Relaxed surfaces of GaHgGeI (Pmma)

Miller indices refer to the conventional cell with roughly a = 11.2 Å, b = 4.3 Å, c = 10.0 Å. A slab's termination, or an adsorbate's site, needn't be the most stable one. Unless it was free, the lattice is the bulk crystal's, which may come from another functional.

A (001) slab (4 Ga, 4 Ge, 4 Hg and 4 I atoms), relaxed in r2SCAN+rVV10:
16
Lattice="4.2814 0 0 0 11.1239 0 0 0 23.9759" pbc="T T F"
I 0 2.781 7.142
Ga 0 0.821 9.066
Ga 0 4.741 9.066
Hg 2.141 8.343 9.18
Ge 2.141 5.818 9.436
Ge 2.141 10.868 9.436
I 0 2.781 11.146
Hg 2.141 0 11.988
Hg 2.141 5.562 11.988
I 0 8.343 12.83
Ge 2.141 0.256 14.54
Ge 2.141 5.306 14.54
Hg 2.141 2.781 14.796
Ga 0 6.383 14.91
Ga 0 10.302 14.91
I 0 8.343 16.834
